Relaxed point defects in SiC (P63mc)

Each is one defect in a periodic cell, named by the atoms that it adds and removes. Nearby atoms may have rearranged, and its site needn't be the most stable one. Unless it was free, the lattice is the bulk crystal's, which may come from another functional.

One interstitial P atom (C32PSi32, charge +1), loosely relaxed in r2SCAN:
65
Lattice="7.6885 2.6634 -5.0481 -1.5377 7.9901 -5.0481 7.6885 2.6634 5.0481" pbc="T T T"
C 7.835 9.548 -8.119
C 4.6 9.791 -8.125
Si 3.068 8.864 -7.504
Si 6.165 8.859 -7.514
Si 8.117 11.32 -7.39
C 7.673 6.384 -5.733
C 4.617 6.236 -5.637
C 3.078 8.883 -5.622
C 6.149 8.927 -5.634
C 9.265 8.887 -5.611
C 10.813 11.57 -5.607
Si 7.377 4.708 -5.226
Si 4.555 4.46 -5.013
Si 3.084 7.116 -4.993
Si 9.244 7.124 -5.003
Si 6.117 7.177 -5.003
Si 4.615 9.797 -5.025
Si 7.707 9.757 -4.978
Si 10.791 9.793 -4.994
Si 12.369 12.492 -4.976
P 8.178 3.371 -3.767
C 7.203 4.756 -3.372
C 1.554 4.38 -3.138
C 4.483 4.46 -3.12
C 10.899 4.458 -3.087
C 3.093 7.119 -3.101
C 9.223 7.1 -3.118
C 12.272 7.127 -3.137
C 6.114 7.192 -3.116
C 4.649 9.803 -3.137
C 7.704 9.776 -3.082
C 10.769 9.773 -3.105
C 13.809 9.774 -3.143
Si -0.015 3.605 -2.557
Si 3.035 3.52 -2.472
Si 5.979 3.605 -2.492
Si 1.647 6.103 -2.454
Si 4.61 6.24 -2.493
Si 10.764 6.22 -2.475
Si 7.643 6.316 -2.507
Si 3.176 8.895 -2.46
Si 6.152 8.925 -2.482
Si 9.248 8.881 -2.484
Si 12.294 8.886 -2.491
C 13.739 6.237 -0.687
C 9.271 3.543 -0.556
C 3.073 3.561 -0.581
C 6.139 3.589 -0.613
C 4.612 6.231 -0.604
C 7.683 6.227 -0.614
C 10.744 6.208 -0.593
C 6.165 8.882 -0.595
C 9.263 8.867 -0.597
C 1.524 0.948 -0.451
Si 4.597 4.475 0.03
Si 7.696 4.453 -0.005
Si 6.134 7.11 0.02
Si 9.233 7.09 0.027
Si 7.724 9.673 0.042
Si 3.122 1.812 0.078
Si 10.806 4.453 0.08
C 7.675 4.457 1.924
C 10.763 4.42 1.977
Si 6.104 3.568 2.499
Si 9.2 3.562 2.573

One interstitial P atom (C32PSi32, charge +3), loosely relaxed in r2SCAN:
65
Lattice="7.6885 2.6634 -5.0481 -1.5377 7.9901 -5.0481 7.6885 2.6634 5.0481" pbc="T T T"
C 4.57 9.757 -8.229
C 7.724 9.754 -8.225
Si 6.147 8.856 -7.707
C 4.616 6.24 -5.673
C 7.692 6.253 -5.67
C 3.041 8.862 -5.677
C 6.148 8.946 -5.663
C 9.27 8.862 -5.674
C 10.74 11.532 -5.668
Si 4.599 4.456 -5.055
Si 7.677 4.466 -5.071
Si 12.281 12.438 -5.071
Si 3.065 7.093 -5.03
Si 6.149 7.068 -5.01
Si 9.25 7.093 -5.03
Si 10.791 9.762 -5.029
Si 4.463 9.688 -4.909
Si 7.843 9.686 -4.906
C 4.582 4.465 -3.165
C 7.682 4.493 -3.181
C 10.781 4.46 -3.16
C 13.835 9.754 -3.16
C 1.536 4.443 -3.141
C 3.079 7.115 -3.14
C 6.146 7.122 -3.139
C 9.234 7.112 -3.143
C 12.299 7.112 -3.14
C 4.6 9.772 -3.094
C 7.699 9.769 -3.092
C 10.767 9.767 -3.142
Si 6.111 3.582 -2.662
Si 9.251 3.578 -2.659
Si 0.002 3.592 -2.498
Si 3.067 3.563 -2.52
Si 1.557 6.212 -2.528
Si 4.607 6.228 -2.52
Si 7.696 6.243 -2.528
Si 10.761 6.222 -2.517
Si 3.051 8.869 -2.497
Si 6.148 8.878 -2.495
Si 9.257 8.868 -2.493
Si 12.3 8.889 -2.517
Si 10.749 11.533 -2.528
P 7.684 2.675 -1.201
C 1.529 0.904 -0.616
C 3.097 3.547 -0.629
C 6.201 3.53 -0.613
C 9.172 3.532 -0.614
C 4.634 6.21 -0.628
C 10.752 6.213 -0.625
C 13.827 6.23 -0.617
C 7.692 6.265 -0.629
C 6.142 8.891 -0.615
C 9.234 8.882 -0.619
Si 3.063 1.784 -0.003
Si 4.574 4.469 0.036
Si 10.801 4.472 0.037
Si 6.143 7.122 -0.003
Si 9.236 7.129 0.017
Si 7.697 9.77 -0.021
Si 7.689 4.622 0.14
C 10.751 4.446 1.908
C 7.683 4.461 1.954
Si 6.132 3.57 2.552
Si 9.231 3.568 2.552

One interstitial P atom (C32PSi32, charge +5), loosely relaxed in r2SCAN:
65
Lattice="7.6885 2.6634 -5.0481 -1.5377 7.9901 -5.0481 7.6885 2.6634 5.0481" pbc="T T T"
C 4.704 9.815 -8.169
C 7.571 9.833 -8.183
Si 6.149 8.682 -7.403
C 4.621 6.207 -5.657
C 7.685 6.249 -5.674
C 3.091 8.884 -5.671
C 9.214 8.886 -5.676
C 10.732 11.528 -5.673
C 6.152 8.865 -5.6
Si 7.702 4.491 -5.236
Si 12.266 12.392 -5.241
Si 4.596 4.449 -5.029
Si 3.094 7.099 -5.038
Si 6.138 7.078 -5.007
Si 9.229 7.105 -5.037
Si 4.603 9.759 -5.011
Si 7.703 9.758 -5.012
Si 10.765 9.762 -5.037
P 7.663 2.675 -3.62
C 1.514 4.453 -3.151
C 3.052 7.118 -3.152
C 7.69 4.333 -3.127
C 4.567 4.466 -3.135
C 10.797 4.464 -3.147
C 6.143 7.078 -3.129
C 9.227 7.086 -3.148
C 12.302 7.103 -3.117
C 13.835 9.725 -3.147
C 4.619 9.756 -3.13
C 7.699 9.76 -3.133
C 10.779 9.773 -3.148
Si 6.161 8.866 -2.554
Si 3.045 3.563 -2.491
Si 1.603 6.177 -2.496
Si 4.587 6.235 -2.491
Si 10.78 6.233 -2.496
Si 7.691 6.29 -2.489
Si 3.085 8.88 -2.527
Si 9.24 8.871 -2.534
Si 12.295 8.855 -2.497
Si 10.703 11.503 -2.49
Si 9.393 3.651 -2.358
Si 5.969 3.658 -2.341
C 1.559 0.897 -0.641
C 3.069 3.559 -0.609
C 9.238 3.558 -0.554
C 4.604 6.216 -0.609
C 7.692 6.2 -0.623
C 10.774 6.212 -0.609
C 13.842 6.215 -0.625
C 6.155 8.854 -0.642
C 9.266 8.856 -0.629
C 6.138 3.56 -0.544
Si 7.732 9.741 -0.191
Si 3.093 1.796 0.007
Si 7.69 4.452 0.037
Si 10.778 4.463 0.042
Si 6.142 7.078 0.007
Si 9.239 7.088 0.01
Si 4.582 4.457 0.051
C 7.7 4.44 1.917
C 10.781 4.458 1.92
Si 6.158 3.548 2.493
Si 9.241 3.549 2.495
Si 7.693 6.206 2.521

One interstitial P atom (C32PSi32, charge -2, atomic moments summing to 0.4 μB), loosely relaxed in r2SCAN:
65
Lattice="7.6885 2.6634 -5.0481 -1.5377 7.9901 -5.0481 7.6885 2.6634 5.0481" pbc="T T T"
C 4.457 9.708 -8.169
Si 6.127 8.957 -7.547
Si 8.314 11.256 -7.312
C 7.681 6.286 -5.708
C 6.155 8.928 -5.655
C 4.622 6.236 -5.65
C 3.073 8.878 -5.647
C 9.258 8.868 -5.624
C 10.799 11.563 -5.645
Si 7.608 4.508 -5.088
Si 4.603 4.461 -5.015
Si -0.016 7.147 -4.994
Si 3.078 7.111 -5.017
Si 6.152 7.148 -5.026
Si 9.223 7.1 -5.017
Si 4.613 9.791 -5.032
Si 7.709 9.772 -4.993
Si 10.776 9.785 -5.02
Si 12.323 12.477 -4.988
C 7.196 4.812 -3.308
P 8.076 3.284 -3.187
C 10.907 4.516 -3.157
C 0.129 6.812 -3.162
C 1.549 4.392 -3.134
C 4.5 4.446 -3.122
C 3.121 7.103 -3.137
C 9.21 7.101 -3.12
C 12.279 7.142 -3.132
C 6.11 7.224 -3.125
C 10.742 9.742 -3.126
C 4.627 9.812 -3.141
C 7.697 9.78 -3.106
C 13.799 9.797 -3.127
Si 3.036 3.535 -2.491
Si -0.022 3.604 -2.531
Si 6.02 3.556 -2.485
Si 1.629 6.154 -2.466
Si 4.632 6.231 -2.513
Si 10.762 6.229 -2.495
Si 7.622 6.33 -2.491
Si 3.12 8.877 -2.489
Si 9.226 8.875 -2.49
Si 12.295 8.898 -2.5
Si 6.135 8.952 -2.49
Si 10.695 11.494 -2.487
C 13.799 6.235 -0.653
C 1.55 0.957 -0.64
C 3.077 3.571 -0.601
C 6.134 3.584 -0.606
C 4.627 6.239 -0.611
C 10.762 6.234 -0.604
C 7.687 6.253 -0.602
C 6.15 8.917 -0.6
C 9.236 8.898 -0.613
C 9.302 3.567 -0.494
Si 3.086 1.799 0.025
Si 4.602 4.473 0.031
Si 7.702 4.459 -0.009
Si 6.146 7.144 0.037
Si 9.231 7.128 0.032
Si 10.814 4.47 0.073
C 10.755 4.443 1.942
C 7.661 4.469 1.904
Si 6.12 3.579 2.522
Si 9.219 3.586 2.531

One interstitial P atom (C32PSi32, atomic moments summing to 0.5 μB), loosely relaxed in r2SCAN:
65
Lattice="7.6885 2.6634 -5.0481 -1.5377 7.9901 -5.0481 7.6885 2.6634 5.0481" pbc="T T T"
C 4.538 9.753 -8.152
C 7.847 9.565 -8.138
Si 3.042 8.846 -7.516
Si 6.159 8.878 -7.523
Si 8.153 11.329 -7.344
C 7.681 6.309 -5.714
C 4.619 6.238 -5.64
C 3.08 8.882 -5.633
C 6.162 8.919 -5.644
C 9.267 8.872 -5.623
C 10.8 11.557 -5.64
Si 7.569 4.551 -5.172
Si 4.591 4.463 -5.021
Si 0.003 7.139 -5.001
Si 3.077 7.113 -5.007
Si 6.144 7.146 -5.012
Si 9.231 7.105 -5.011
Si 4.621 9.79 -5.034
Si 7.718 9.751 -4.983
Si 10.786 9.783 -5.005
Si 12.336 12.477 -5.001
P 8.007 3.308 -3.358
C 7.162 4.806 -3.344
C 1.544 4.381 -3.139
C 4.469 4.469 -3.126
C 10.886 4.463 -3.118
C 3.091 7.121 -3.112
C 9.215 7.097 -3.119
C 12.278 7.13 -3.133
C 6.106 7.218 -3.117
C 4.647 9.813 -3.146
C 7.709 9.776 -3.102
C 10.759 9.758 -3.114
C 13.813 9.779 -3.136
Si 3.029 3.525 -2.481
Si -0.016 3.588 -2.538
Si 5.948 3.603 -2.474
Si 1.639 6.106 -2.465
Si 4.615 6.248 -2.499
Si 10.762 6.222 -2.486
Si 7.623 6.33 -2.495
Si 3.17 8.9 -2.491
Si 6.154 8.946 -2.482
Si 9.237 8.877 -2.481
Si 12.295 8.89 -2.492
C 13.782 6.232 -0.67
C 1.546 0.959 -0.624
C 3.08 3.561 -0.586
C 6.14 3.586 -0.611
C 4.624 6.236 -0.605
C 7.689 6.238 -0.61
C 10.759 6.223 -0.602
C 6.165 8.909 -0.586
C 9.236 8.892 -0.596
C 9.304 3.546 -0.514
Si 3.087 1.791 0.033
Si 4.601 4.475 0.034
Si 7.705 4.457 -0.01
Si 6.147 7.129 0.026
Si 9.233 7.114 0.025
Si 10.822 4.467 0.074
C 10.779 4.438 1.943
C 7.68 4.457 1.9
Si 6.122 3.576 2.51
Si 9.235 3.574 2.533

One interstitial P atom (C32PSi32, charge +2, atomic moments summing to 0.5 μB), loosely relaxed in r2SCAN:
65
Lattice="7.6885 2.6634 -5.0481 -1.5377 7.9901 -5.0481 7.6885 2.6634 5.0481" pbc="T T T"
C 4.579 9.762 -8.224
C 7.718 9.757 -8.223
Si 6.148 8.869 -7.668
C 4.606 6.224 -5.677
C 7.697 6.236 -5.671
C 6.141 8.842 -5.689
C 3.036 8.857 -5.674
C 9.273 8.86 -5.67
C 10.756 11.536 -5.67
Si 7.684 4.456 -5.065
Si 12.292 12.438 -5.064
Si 6.144 7.043 -5.022
Si 3.066 7.089 -5.034
Si 9.242 7.089 -5.032
Si 10.791 9.772 -5.031
Si 4.469 9.688 -4.92
Si 7.829 9.693 -4.923
C 4.589 4.461 -3.169
C 7.683 4.483 -3.176
C 10.774 4.458 -3.166
C 13.836 9.761 -3.166
C 1.537 4.446 -3.142
C 3.077 7.112 -3.142
C 6.147 7.113 -3.144
C 9.228 7.111 -3.143
C 12.294 7.116 -3.146
C 4.599 9.772 -3.103
C 7.699 9.769 -3.105
C 10.765 9.772 -3.143
Si 6.123 3.576 -2.624
Si 9.24 3.571 -2.62
Si 0 3.591 -2.502
Si 3.072 3.563 -2.523
Si 1.552 6.215 -2.526
Si 4.609 6.224 -2.523
Si 7.692 6.236 -2.525
Si 10.76 6.222 -2.521
Si 3.048 8.871 -2.502
Si 6.148 8.876 -2.507
Si 9.254 8.871 -2.497
Si 12.301 8.891 -2.521
Si 10.754 11.54 -2.525
P 7.684 2.675 -1.024
C 1.53 0.896 -0.624
C 3.079 3.545 -0.631
C 6.121 3.577 -0.637
C 9.26 3.59 -0.641
C 4.627 6.227 -0.631
C 10.759 6.229 -0.629
C 13.83 6.229 -0.623
C 7.693 6.272 -0.626
C 6.147 8.894 -0.624
C 9.236 8.881 -0.621
Si 3.058 1.784 -0.004
Si 4.555 4.481 0.025
Si 10.818 4.487 0.026
Si 6.142 7.127 -0.004
Si 9.24 7.13 0.014
Si 12.287 7.119 -0.007
Si 7.699 9.768 -0.017
Si 7.69 4.616 0.128
C 10.76 4.45 1.903
C 7.684 4.461 1.944
Si 6.131 3.571 2.542
Si 9.234 3.568 2.541

One interstitial P atom (C32PSi32, charge +4, atomic moments summing to 0.6 μB), loosely relaxed in r2SCAN:
65
Lattice="7.6885 2.6634 -5.0481 -1.5377 7.9901 -5.0481 7.6885 2.6634 5.0481" pbc="T T T"
C 4.584 9.766 -8.22
C 7.704 9.765 -8.214
Si 6.145 8.842 -7.739
C 4.613 6.24 -5.677
C 7.694 6.251 -5.663
C 3.042 8.863 -5.678
C 9.269 8.862 -5.671
C 6.147 8.977 -5.663
C 10.743 11.532 -5.663
Si 7.677 4.461 -5.076
Si 12.285 12.441 -5.076
Si 3.062 7.093 -5.029
Si 6.148 7.053 -5.018
Si 9.251 7.093 -5.026
Si 10.792 9.762 -5.026
Si 4.452 9.682 -4.896
Si 7.855 9.679 -4.89
C 4.575 4.47 -3.164
C 7.681 4.476 -3.172
C 10.789 4.462 -3.158
C 12.307 7.108 -3.151
C 13.839 9.745 -3.159
C 1.532 4.449 -3.14
C 3.072 7.116 -3.14
C 6.147 7.125 -3.149
C 9.234 7.111 -3.142
C 4.6 9.77 -3.088
C 7.7 9.768 -3.085
C 10.768 9.768 -3.142
Si 6.1 3.589 -2.691
Si 9.262 3.587 -2.691
Si 0.008 3.587 -2.493
Si 3.06 3.563 -2.523
Si 1.554 6.214 -2.522
Si 4.602 6.235 -2.523
Si 7.697 6.245 -2.526
Si 10.762 6.226 -2.52
Si 3.056 8.866 -2.493
Si 6.149 8.877 -2.494
Si 9.257 8.869 -2.486
Si 12.298 8.886 -2.52
Si 10.749 11.532 -2.526
P 7.692 2.67 -1.148
C 1.53 0.905 -0.614
C 3.098 3.547 -0.633
C 6.234 3.512 -0.616
C 9.146 3.517 -0.615
C 4.635 6.21 -0.633
C 10.749 6.214 -0.629
C 13.827 6.23 -0.616
C 7.692 6.264 -0.63
C 6.14 8.889 -0.614
C 9.23 8.884 -0.61
Si 3.063 1.785 -0.008
Si 4.563 4.476 0.026
Si 10.812 4.478 0.03
Si 6.144 7.121 -0.007
Si 9.234 7.131 0.019
Si 12.286 7.12 -0.013
Si 7.692 9.773 -0.027
Si 7.688 4.633 0.153
C 10.75 4.444 1.899
C 7.685 4.461 1.96
Si 6.134 3.569 2.553
Si 9.234 3.567 2.554

One interstitial Ni atom (C32NiSi32, charge +2, atomic moments summing to 1.7 μB), loosely relaxed in r2SCAN:
65
Lattice="7.6885 2.6634 -5.0481 -1.5377 7.9901 -5.0481 7.6885 2.6634 5.0481" pbc="T T T"
C 4.605 9.767 -8.174
C 7.691 9.764 -8.174
Si 6.148 8.818 -7.494
Si 3.059 8.866 -7.54
C 4.634 6.212 -5.65
C 7.689 6.3 -5.688
C 3.078 8.875 -5.652
C 9.221 8.881 -5.659
C 10.692 11.499 -5.688
C 6.144 8.888 -5.631
Si 7.687 4.604 -5.109
Si 12.16 12.348 -5.108
Si 4.603 4.445 -5.006
Si 3.111 7.099 -5.028
Si 6.139 7.124 -5.011
Si 9.242 7.121 -5.027
Si 10.755 9.744 -5.027
Si 4.606 9.772 -5.015
Si 7.689 9.766 -5.017
Ni 7.69 2.665 -4.167
C 1.537 4.445 -3.139
C 4.596 4.449 -3.12
C 7.683 4.446 -3.125
C 10.769 4.448 -3.13
C 3.07 7.1 -3.139
C 6.149 7.102 -3.117
C 9.229 7.093 -3.137
C 12.304 7.102 -3.113
C 4.609 9.764 -3.119
C 7.695 9.762 -3.121
C 10.774 9.769 -3.137
C 13.835 9.757 -3.13
Si 0.004 3.566 -2.529
Si 3.067 3.554 -2.493
Si 1.555 6.204 -2.499
Si 4.606 6.221 -2.493
Si 7.691 6.236 -2.492
Si 10.772 6.218 -2.496
Si 3.065 8.868 -2.529
Si 6.153 8.885 -2.514
Si 9.246 8.867 -2.532
Si 12.303 8.87 -2.496
Si 6.09 3.587 -2.441
Si 9.277 3.585 -2.446
C 1.539 0.887 -0.593
C 3.073 3.553 -0.602
C 6.142 3.557 -0.579
C 9.214 3.552 -0.583
C 4.611 6.216 -0.602
C 7.693 6.215 -0.603
C 10.777 6.198 -0.603
C 13.842 6.213 -0.589
C 9.306 8.832 -0.645
C 6.153 8.877 -0.594
Si 7.835 9.681 -0.06
Si 3.087 1.787 0.034
Si 4.605 4.444 0.038
Si 7.68 4.443 0.034
Si 10.74 4.438 0.037
Si 6.148 7.086 0.034
Si 9.248 7.074 0.02
C 7.689 4.444 1.93
C 10.764 4.441 1.931
Si 6.156 3.549 2.536
Si 9.221 3.546 2.534

One interstitial Ni atom (C32NiSi32, charge -2), loosely relaxed in r2SCAN:
65
Lattice="7.6885 2.6634 -5.0481 -1.5377 7.9901 -5.0481 7.6885 2.6634 5.0481" pbc="T T T"
Ni 6.157 10.648 -8.474
C 4.494 9.711 -8.182
C 7.811 9.7 -8.176
Si 6.159 8.8 -7.479
Si 3.053 8.866 -7.541
C 4.606 6.222 -5.667
C 7.693 6.2 -5.686
C 10.78 11.545 -5.687
C 3.066 8.867 -5.65
C 6.156 8.852 -5.625
C 9.25 8.864 -5.649
Si 7.686 4.346 -5.03
Si -0.078 7.148 -5.028
Si 3.056 7.096 -5.036
Si 6.164 7.067 -5.031
Si 9.217 7.088 -5.038
Si 4.608 9.756 -5.038
Si 7.705 9.756 -5.042
Si 10.773 9.781 -5.038
Si 12.38 12.478 -5.031
C 4.586 4.455 -3.153
C 10.785 4.458 -3.15
C 6.154 7.102 -3.151
C 12.281 7.115 -3.154
C 4.613 9.773 -3.153
C 7.692 9.764 -3.152
C 1.545 4.43 -3.14
C 7.679 4.568 -3.132
C 3.088 7.1 -3.14
C 9.224 7.113 -3.14
C 13.835 9.74 -3.15
C 10.756 9.764 -3.141
Si 0.006 3.548 -2.512
Si 3.071 3.539 -2.517
Si 1.568 6.198 -2.491
Si 4.622 6.225 -2.517
Si 7.689 6.239 -2.493
Si 10.758 6.226 -2.513
Si 3.082 8.874 -2.513
Si 6.148 8.868 -2.536
Si 9.23 8.877 -2.511
Si 12.289 8.878 -2.513
Si 6.082 3.591 -2.44
Si 9.299 3.583 -2.431
C 1.585 0.916 -0.683
C 13.784 6.247 -0.685
C 6.15 8.822 -0.684
C 3.076 3.553 -0.621
C 6.131 3.563 -0.582
C 9.253 3.558 -0.576
C 4.613 6.213 -0.62
C 7.694 6.227 -0.602
C 10.754 6.219 -0.619
C 9.217 8.883 -0.634
Si 3.069 1.774 -0.004
Si 7.696 4.448 0.01
Si 10.802 4.446 0.015
Si 4.587 4.454 0.02
Si 6.15 7.109 -0.004
Si 9.222 7.122 0.013
Si 12.298 7.105 -0.013
C 7.684 4.436 1.896
C 10.766 4.438 1.895
Si 6.129 3.565 2.512
Si 9.235 3.559 2.513

One interstitial Ni atom (C32NiSi32, charge -1, atomic moments summing to 0.4 μB), loosely relaxed in r2SCAN:
65
Lattice="7.6885 2.6634 -5.0481 -1.5377 7.9901 -5.0481 7.6885 2.6634 5.0481" pbc="T T T"
Ni 6.161 10.65 -8.463
C 4.504 9.714 -8.165
C 7.805 9.7 -8.161
Si 6.159 8.789 -7.47
Si 3.054 8.863 -7.526
C 7.694 6.211 -5.666
C 10.772 11.541 -5.665
C 4.613 6.221 -5.645
C 3.07 8.869 -5.635
C 6.157 8.859 -5.611
C 9.249 8.867 -5.634
Si 4.611 4.442 -5.032
Si 7.688 4.406 -5.028
Si -0.022 7.116 -5.026
Si 3.068 7.098 -5.015
Si 6.162 7.079 -5.007
Si 9.223 7.093 -5.017
Si 4.609 9.759 -5.019
Si 7.706 9.757 -5.02
Si 10.772 9.775 -5.017
Si 12.331 12.449 -5.028
C 1.547 4.429 -3.121
C 4.585 4.457 -3.13
C 10.789 4.46 -3.128
C 7.68 4.563 -3.116
C 3.09 7.102 -3.121
C 6.154 7.106 -3.125
C 9.229 7.112 -3.122
C 12.286 7.113 -3.127
C 13.836 9.736 -3.128
C 4.616 9.772 -3.13
C 7.694 9.765 -3.128
C 10.758 9.762 -3.122
Si 0.008 3.547 -2.499
Si 3.072 3.541 -2.494
Si 1.573 6.196 -2.477
Si 4.621 6.225 -2.494
Si 7.692 6.244 -2.478
Si 10.762 6.227 -2.491
Si 3.085 8.876 -2.499
Si 6.152 8.875 -2.51
Si 9.232 8.876 -2.497
Si 12.292 8.876 -2.491
Si 6.075 3.597 -2.429
Si 9.309 3.592 -2.421
C 1.572 0.906 -0.64
C 3.079 3.552 -0.598
C 6.137 3.561 -0.568
C 9.248 3.558 -0.563
C 4.615 6.213 -0.598
C 7.695 6.226 -0.586
C 10.759 6.215 -0.596
C 13.804 6.237 -0.643
C 6.154 8.842 -0.64
C 9.229 8.878 -0.614
Si 3.075 1.775 0.022
Si 4.597 4.45 0.043
Si 7.694 4.449 0.029
Si 10.792 4.444 0.041
Si 6.152 7.105 0.022
Si 9.228 7.114 0.033
C 7.686 4.436 1.919
C 10.764 4.438 1.923
Si 6.136 3.561 2.536
Si 9.231 3.555 2.538

One interstitial Ni atom (C32NiSi32, charge +3, atomic moments summing to 1.1 μB), loosely relaxed in r2SCAN:
65
Lattice="7.6885 2.6634 -5.0481 -1.5377 7.9901 -5.0481 7.6885 2.6634 5.0481" pbc="T T T"
C 4.61 9.77 -8.178
C 7.687 9.766 -8.179
Si 6.15 8.815 -7.492
Si 3.056 8.858 -7.536
C 4.635 6.212 -5.652
C 7.689 6.3 -5.69
C 3.078 8.874 -5.655
C 9.224 8.881 -5.662
C 10.691 11.501 -5.69
C 6.144 8.89 -5.632
Si 7.683 4.61 -5.101
Si 12.156 12.351 -5.105
Si 4.6 4.449 -5.005
Si 3.11 7.102 -5.027
Si 6.138 7.129 -5.01
Si 9.238 7.125 -5.026
Si 4.604 9.778 -5.013
Si 7.689 9.771 -5.017
Si 10.755 9.752 -5.027
Ni 7.692 2.664 -4.178
C 1.539 4.444 -3.14
C 4.595 4.449 -3.122
C 7.683 4.445 -3.126
C 10.77 4.448 -3.132
C 3.073 7.1 -3.141
C 6.151 7.104 -3.119
C 9.229 7.094 -3.14
C 12.301 7.103 -3.115
C 4.609 9.765 -3.121
C 7.695 9.762 -3.125
C 10.773 9.769 -3.14
C 13.835 9.757 -3.131
Si 3.071 3.544 -2.489
Si 0.006 3.56 -2.526
Si 1.563 6.196 -2.497
Si 4.613 6.214 -2.489
Si 7.692 6.231 -2.487
Si 10.773 6.212 -2.492
Si 3.066 8.863 -2.526
Si 6.154 8.881 -2.51
Si 9.247 8.861 -2.529
Si 12.305 8.865 -2.492
Si 6.091 3.581 -2.442
Si 9.279 3.578 -2.445
C 1.536 0.884 -0.593
C 3.072 3.551 -0.604
C 6.141 3.558 -0.581
C 9.213 3.553 -0.585
C 4.612 6.218 -0.603
C 7.692 6.217 -0.604
C 10.776 6.198 -0.604
C 13.844 6.212 -0.588
C 9.308 8.833 -0.646
C 6.153 8.881 -0.596
Si 7.837 9.682 -0.06
Si 3.082 1.79 0.036
Si 7.678 4.449 0.034
Si 10.737 4.443 0.036
Si 4.603 4.451 0.039
Si 6.146 7.097 0.036
Si 9.247 7.079 0.021
C 7.687 4.443 1.926
C 10.763 4.439 1.929
Si 6.157 3.544 2.541
Si 9.218 3.539 2.539

One interstitial Ni atom (C78NiSi78), relaxed in r2SCAN:
157
Lattice="10.7639 2.6634 5.0481 6.1508 5.3267 -10.0961 -1.5377 7.9901 10.0961" pbc="T T T"
Ni 6.158 5.326 -8.501
Si 7.781 6.269 -7.488
C 10.76 6.214 -5.651
C 4.599 6.223 -5.626
C 7.698 6.224 -5.624
Si 4.601 4.436 -5.022
Si 7.696 4.435 -5.021
Si 6.148 7.115 -5.023
Si 9.235 7.11 -5.008
Si 12.295 7.102 -5.024
C 4.609 4.441 -3.126
C 7.686 4.441 -3.126
C 6.147 7.106 -3.127
C 9.221 7.105 -3.119
C 12.279 7.099 -3.127
C 15.272 7.052 -3.124
C 7.687 9.764 -3.13
C 10.753 9.768 -3.128
C 13.799 9.788 -3.134
Si 3.074 3.552 -2.501
Si 6.147 3.554 -2.502
Si 4.61 6.218 -2.5
Si 7.682 6.218 -2.502
Si 10.752 6.214 -2.497
Si 13.804 6.198 -2.492
Si 6.149 8.881 -2.501
Si 9.221 8.88 -2.499
Si 12.281 8.876 -2.502
Si 15.283 8.932 -2.444
C 1.547 0.896 -0.62
C 3.075 3.556 -0.603
C 6.147 3.553 -0.606
C 4.612 6.219 -0.604
C 7.685 6.216 -0.607
C 10.759 6.215 -0.602
C 13.827 6.211 -0.599
C 6.152 8.879 -0.603
C 9.226 8.877 -0.604
C 12.298 8.878 -0.604
C 4.612 11.53 -0.62
C 7.709 11.531 -0.622
C 10.767 11.541 -0.606
C 13.837 11.544 -0.605
Si 3.077 1.779 0.017
Si 1.537 4.446 0.025
Si 4.613 4.444 0.023
Si 7.684 4.441 0.02
Si 10.761 4.439 0.022
Si 3.074 7.104 0.024
Si 6.152 7.103 0.023
Si 9.222 7.102 0.022
Si 12.296 7.102 0.026
Si 4.613 9.764 0.018
Si 7.693 9.762 0.025
Si 10.762 9.765 0.024
Si 13.825 9.774 0.039
Si 6.181 12.413 -0.004
Si 9.233 12.427 0.025
Si 12.301 12.43 0.022
C 3.112 1.8 1.915
C -0.011 1.893 1.925
C 4.618 4.449 1.92
C 7.685 4.44 1.912
C 10.764 4.441 1.918
C 1.542 4.457 1.921
C 3.074 7.102 1.92
C 6.156 7.098 1.92
C 9.227 7.098 1.916
C 12.303 7.105 1.919
C 4.615 9.725 1.915
C 7.703 9.752 1.922
C 10.768 9.763 1.92
C 13.835 9.77 1.929
C 6.255 12.37 1.927
C 9.248 12.425 1.922
C 12.308 12.427 1.917
C 15.376 12.427 1.916
Si 3.081 3.571 2.547
Si 6.151 3.553 2.545
Si 9.221 3.555 2.535
Si 1.538 6.223 2.547
Si 4.615 6.22 2.547
Si 7.691 6.212 2.545
Si 10.764 6.22 2.537
Si 3.064 8.869 2.547
Si 6.164 8.867 2.548
Si 9.233 8.87 2.546
Si 10.775 11.539 2.547
Si 13.84 11.545 2.55
Si 9.244 14.202 2.546
Si 12.3 14.203 2.536
Si 12.301 8.879 2.55
Si 4.616 11.437 2.608
Si 7.724 11.523 2.558
C -0.002 3.565 4.449
C 3.074 3.555 4.445
C 6.145 3.552 4.443
C 9.212 3.56 4.425
C 1.537 6.218 4.444
C 4.613 6.218 4.444
C 7.687 6.218 4.443
C 10.762 6.239 4.426
C 3.073 8.879 4.445
C 6.151 8.879 4.446
C 9.225 8.88 4.443
C 12.301 8.882 4.445
C 10.764 11.54 4.444
C 13.837 11.543 4.446
C 12.28 14.194 4.425
C 4.611 11.53 4.473
C 7.696 11.537 4.452
Si 10.76 4.474 5.044
Si 13.808 15.078 5.044
Si 1.536 4.443 5.073
Si 4.61 4.442 5.071
Si 7.682 4.442 5.064
Si 3.075 7.104 5.07
Si 6.15 7.104 5.072
Si 9.224 7.11 5.073
Si 1.534 9.764 5.072
Si 4.611 9.754 5.089
Si 7.69 9.764 5.076
Si 10.762 9.766 5.072
Si 9.229 12.428 5.076
Si 12.297 12.426 5.073
C 0.003 7.101 6.966
C 3.077 7.105 6.964
C 6.144 7.112 6.969
C 9.217 7.122 6.969
C 1.54 9.767 6.964
C 4.61 9.765 6.977
C 7.682 9.771 6.972
C 10.759 9.765 6.969
C 9.221 12.429 6.972
C 12.287 12.417 6.97
Si 1.544 6.211 7.585
Si 4.611 6.217 7.594
Si 7.681 6.233 7.594
Si 10.761 6.254 7.604
Si 0.003 8.88 7.585
Si 3.072 8.877 7.597
Si 6.148 8.882 7.599
Si 9.219 8.888 7.596
Si 7.684 11.544 7.596
Si 10.755 11.535 7.596
C 3.075 8.877 9.493
C 6.15 8.88 9.493
C 9.223 8.882 9.493
C 7.685 11.543 9.492
C 10.759 11.541 9.493
Si 9.223 7.106 10.12
Si 4.612 9.767 10.117
Si 7.687 9.768 10.119
Si 10.762 9.766 10.118
C 4.619 9.769 12.011
C 7.689 9.766 12.014
Si 9.227 8.875 12.633
